Relaxed surfaces of SiAsAlTe (F-43m)

Miller indices refer to the conventional cell with roughly a = 15.0 Å. A slab's termination, or an adsorbate's site, needn't be the most stable one. Unless it was free, the lattice is the bulk crystal's, which may come from another functional.

A (111) slab (8 Al, 8 As, 8 Si and 8 Te atoms), relaxed in r2SCAN with the first 10 atoms held:
32
Lattice="10.2046 0 0 -5.1023 8.8375 0 0 0 28.4925" pbc="T T F"
Te 0 5.892 11.712
As 3.217 1.857 11.995
As 6.988 1.857 11.995
As 5.102 5.123 11.995
Si 5.102 2.946 13.03
Al 5.102 2.946 15.462
Te 5.102 0.523 16.617
Te 3.004 4.157 16.617
Te 7.201 4.157 16.617
As 0 0 17.248
Al 0 5.892 7.037
Te 0 3.454 8.308
Te -2.111 7.11 8.308
Te 2.111 7.11 8.308
As 5.102 2.946 8.918
Al -1.636 4.947 9.804
Al 1.636 4.947 9.804
Al 0 7.78 9.804
Si 5.102 1.238 10.623
Si 3.624 3.8 10.623
Si 6.581 3.8 10.623
Al 3.477 2.007 18.143
Al 6.728 2.007 18.143
Al 5.102 4.823 18.143
Si 1.487 0.858 18.93
Si 8.718 0.858 18.93
Si 5.102 7.121 18.93
Te 5.102 2.946 20.059
As 0 2.215 20.244
As -3.184 7.73 20.244
As 3.184 7.73 20.244
Si 0 0 21.234

A (100) slab (8 Al, 8 As, 8 Si and 8 Te atoms), relaxed in r2SCAN:
32
Lattice="10.2046 0 0 0 10.2046 0 0 0 26.3683" pbc="T T F"
Te 5.102 2.099 7.303
Te 5.102 8.105 7.303
Al 3.669 0 7.528
Al 6.535 0 7.528
As 0 1.882 8.248
As 0 8.322 8.248
Si 1.464 0 8.541
Si 8.741 0 8.541
Si 0 1.478 10.63
Si 0 8.726 10.63
As 1.877 0 10.932
As 8.328 0 10.932
Te 2.103 5.102 11.701
Te 8.102 5.102 11.701
Al 0 3.469 12.025
Al 0 6.736 12.025
Al 1.634 5.102 14.343
Al 8.571 5.102 14.343
Te 0 2.999 14.667
Te 0 7.205 14.667
As 5.102 3.226 15.436
As 5.102 6.979 15.436
Si 3.624 5.102 15.739
Si 6.581 5.102 15.739
Si 5.102 3.639 17.827
Si 5.102 6.566 17.827
As 3.22 5.102 18.121
As 6.985 5.102 18.121
Al 5.102 1.433 18.84
Al 5.102 8.772 18.84
Te 3.003 0 19.066
Te 7.202 0 19.066

A (111) slab (16 Al, 16 As, 16 Si and 16 Te atoms), relaxed in r2SCAN with the first 32 atoms held:
64
Lattice="10.2046 0 0 0 17.6749 0 0 0 30.9241" pbc="T T F"
Te 0 5.892 11.712
Te 5.102 14.729 11.712
As 3.217 1.857 11.995
As 6.988 1.857 11.995
As 5.102 5.123 11.995
As 1.885 10.695 11.995
As 8.319 10.695 11.995
As 0 13.96 11.995
Si 5.102 2.946 13.03
Si 0 11.783 13.03
Al 5.102 2.946 15.462
Al 0 11.783 15.462
Te 5.102 0.523 16.617
Te 3.004 4.157 16.617
Te 7.201 4.157 16.617
Te 0 9.36 16.617
Te 2.099 12.995 16.617
Te 8.106 12.995 16.617
As 0 0 17.248
As 5.102 8.837 17.248
Al 3.46 1.997 18.145
Al 6.745 1.997 18.145
Al 5.102 4.843 18.145
Al 1.643 10.835 18.145
Al 8.562 10.835 18.145
Al 0 13.68 18.145
Si 1.474 0.851 18.955
Si 8.73 0.851 18.955
Si 5.102 7.135 18.955
Si 3.628 9.689 18.955
Si 6.576 9.689 18.955
Si 0 15.973 18.955
Al 0 5.847 7.488
Te 2.098 7.097 8.229
Te 8.107 7.097 8.229
Te 0 3.416 8.276
Te 2.939 15.92 8.385
Te 7.265 15.92 8.385
Te 5.102 11.985 8.652
As 5.102 2.922 8.911
As 0 11.821 8.908
Al 3.551 13.772 9.718
Al 6.654 13.772 9.718
Al 5.102 16.517 9.711
Al 1.673 4.919 9.863
Al 8.531 4.919 9.863
Al 0 7.853 9.86
Si 5.102 1.138 10.605
Si 3.665 3.758 10.629
Si 6.54 3.758 10.629
Si 0 10.169 10.617
Si 1.506 12.669 10.616
Si 8.698 12.669 10.616
Te 5.102 2.934 20.046
Te 0 11.791 20.05
As 5.102 11.239 20.096
As 0 2.216 20.279
As 3.231 7.761 20.321
As 6.974 7.761 20.321
As 1.918 16.571 20.284
As 8.287 16.571 20.284
Si 0 0.003 21.228
Si 5.102 8.895 21.366
Al 5.102 11.036 22.752

A (111) slab (16 Al, 16 As, 16 Si and 16 Te atoms), relaxed in r2SCAN with the first 32 atoms held:
64
Lattice="10.2046 0 0 0 17.6749 0 0 0 30.9241" pbc="T T F"
Te 0 5.892 11.712
Te 5.102 14.729 11.712
As 3.217 1.857 11.995
As 6.988 1.857 11.995
As 5.102 5.123 11.995
As 1.885 10.695 11.995
As 8.319 10.695 11.995
As 0 13.96 11.995
Si 5.102 2.946 13.03
Si 0 11.783 13.03
Al 5.102 2.946 15.462
Al 0 11.783 15.462
Te 5.102 0.523 16.617
Te 3.004 4.157 16.617
Te 7.201 4.157 16.617
Te 0 9.36 16.617
Te 2.099 12.995 16.617
Te 8.106 12.995 16.617
As 0 0 17.248
As 5.102 8.837 17.248
Al 3.46 1.997 18.145
Al 6.745 1.997 18.145
Al 5.102 4.843 18.145
Al 1.643 10.835 18.145
Al 8.562 10.835 18.145
Al 0 13.68 18.145
Si 1.474 0.851 18.955
Si 8.73 0.851 18.955
Si 5.102 7.135 18.955
Si 3.628 9.689 18.955
Si 6.576 9.689 18.955
Si 0 15.973 18.955
Al 0 5.857 7.422
Te 2.1 7.098 8.246
Te 8.104 7.098 8.246
Te 0 3.426 8.28
Te 2.912 15.959 8.418
Te 7.293 15.959 8.418
Te 5.102 12.081 8.555
As 5.102 2.925 8.912
As 0 11.808 8.909
Al 3.533 13.798 9.723
Al 6.671 13.798 9.723
Al 5.102 16.526 9.711
Al 1.667 4.922 9.854
Al 8.538 4.922 9.854
Al 0 7.839 9.853
Si 5.102 1.149 10.606
Si 3.659 3.763 10.628
Si 6.545 3.763 10.628
Si 0 10.15 10.619
Si 1.504 12.665 10.613
Si 8.701 12.665 10.613
Te 5.102 2.935 20.046
Te 0 11.793 20.05
As 5.102 11.241 20.093
As 0 2.216 20.282
As 3.231 7.762 20.321
As 6.974 7.762 20.321
As 1.917 16.57 20.286
As 8.288 16.57 20.286
Si 0 0.003 21.224
Si 5.102 8.893 21.367
Al 5.102 11.038 22.745

A (211) slab (16 Al, 16 As, 16 Si and 16 Te atoms), relaxed in r2SCAN with the first 26 atoms held:
64
Lattice="10.2046 0 0 0 24.9961 0 0 0 27.7455" pbc="T T F"
Si 5.102 8.934 11.778
Te 2.099 19.604 11.81
Te 8.106 19.604 11.81
Si 1.474 0.602 12.171
Si 8.73 0.602 12.171
Te 5.102 2.94 12.499
As 0 2.309 13.022
Te 0 16.177 13.022
Al 0 20.759 13.022
Si 0 23.191 13.022
As 5.102 15.894 13.79
Al 1.643 18.076 13.97
Al 8.562 18.076 13.97
Al 5.102 9.744 14.071
As 1.885 24.226 14.11
As 8.319 24.226 14.11
Si 0 0.602 14.724
Te 3.004 11.272 14.756
Te 7.201 11.272 14.756
Si 3.628 17.266 15.116
Si 6.576 17.266 15.116
Te 0 19.604 15.445
Te 5.102 7.845 15.967
Al 5.102 12.427 15.967
Si 5.102 14.859 15.967
As 5.102 18.973 15.967
Te 0 8.031 6.93
As 5.102 7.563 7.901
Al 5.102 1.364 8.09
Al 1.435 9.536 8.407
Al 8.77 9.536 8.407
Te 2.991 2.943 8.884
Te 7.214 2.943 8.884
Si 3.639 8.93 9.225
Si 6.566 8.93 9.225
Te 0 11.328 9.526
Al 5.102 4.064 10.068
Si 5.102 6.503 10.079
As 5.102 10.64 10.071
Te 5.102 24.497 10.114
As 0 24.229 10.843
Al 0 18.016 10.932
Al 3.467 1.41 11.021
Al 6.738 1.41 11.021
As 3.226 7.552 11.178
As 6.978 7.552 11.178
Al 0 1.81 16.836
As 0 7.542 16.783
Al 3.477 9.754 16.912
Al 6.727 9.754 16.912
As 3.177 15.845 17.015
As 7.027 15.845 17.015
Si 5.102 17.178 17.551
Te 2.097 2.844 17.881
Te 8.108 2.844 17.881
Si 1.487 8.938 18.047
Si 8.718 8.938 18.047
Te 5.102 11.285 18.397
Al 0 4.117 18.562
As 0 10.679 18.781
Si 0 6.519 18.976
As 1.913 7.563 19.974
As 8.292 7.563 19.974
Si 0 8.964 20.498

A (311) slab (12 Al, 12 As, 12 Si and 12 Te atoms), relaxed in r2SCAN with the first 18 atoms held:
48
Lattice="10.2046 0 0 -5.1023 16.9225 0 0 0 27.35" pbc="T T F"
Si 5.102 8.581 11.517
Te 0 15.93 11.481
Al 3.46 1.043 12.085
Al 6.745 1.043 12.085
As 5.102 15.786 12.287
Te 5.102 2.804 13.271
Si 1.474 0.444 13.354
Si 8.73 0.444 13.354
Al 5.102 9.778 13.634
As 0 2.274 13.895
Te -3.004 11.402 14.043
Te 3.004 11.402 14.043
Si 5.102 15.145 14.612
Al 5.102 12.75 15.035
As -3.217 16.354 15.503
As 3.217 16.354 15.503
Te 5.102 8.238 15.833
Si 0 0.889 15.869
Te 0 6.827 6.923
As 5.102 6.553 7.94
Al -1.434 8.58 8.097
Al 1.434 8.58 8.097
Te 0 10.544 8.875
Si 3.64 8.132 9.005
Si 6.565 8.132 9.005
Al 5.102 0.509 9.175
As 5.102 9.963 9.539
Te 2.984 2.193 9.72
Te 7.221 2.193 9.72
Si 5.102 5.895 10.27
Al 5.102 3.493 10.684
As 3.226 7.116 11.168
As 6.979 7.116 11.168
Al 3.479 10.284 16.426
Al 6.726 10.284 16.426
As 0 8.078 16.686
Te 5.102 12.041 17.63
Al 0 2.444 17.74
Si -1.488 9.673 17.686
Si 1.488 9.673 17.686
As 0 11.515 18.109
Te 2.097 3.643 18.584
Te 8.107 3.643 18.584
Al 0 5.016 19.035
Si 0 7.453 19.023
As -1.913 8.654 19.825
As 1.913 8.654 19.825
Si 0 10.12 20.088
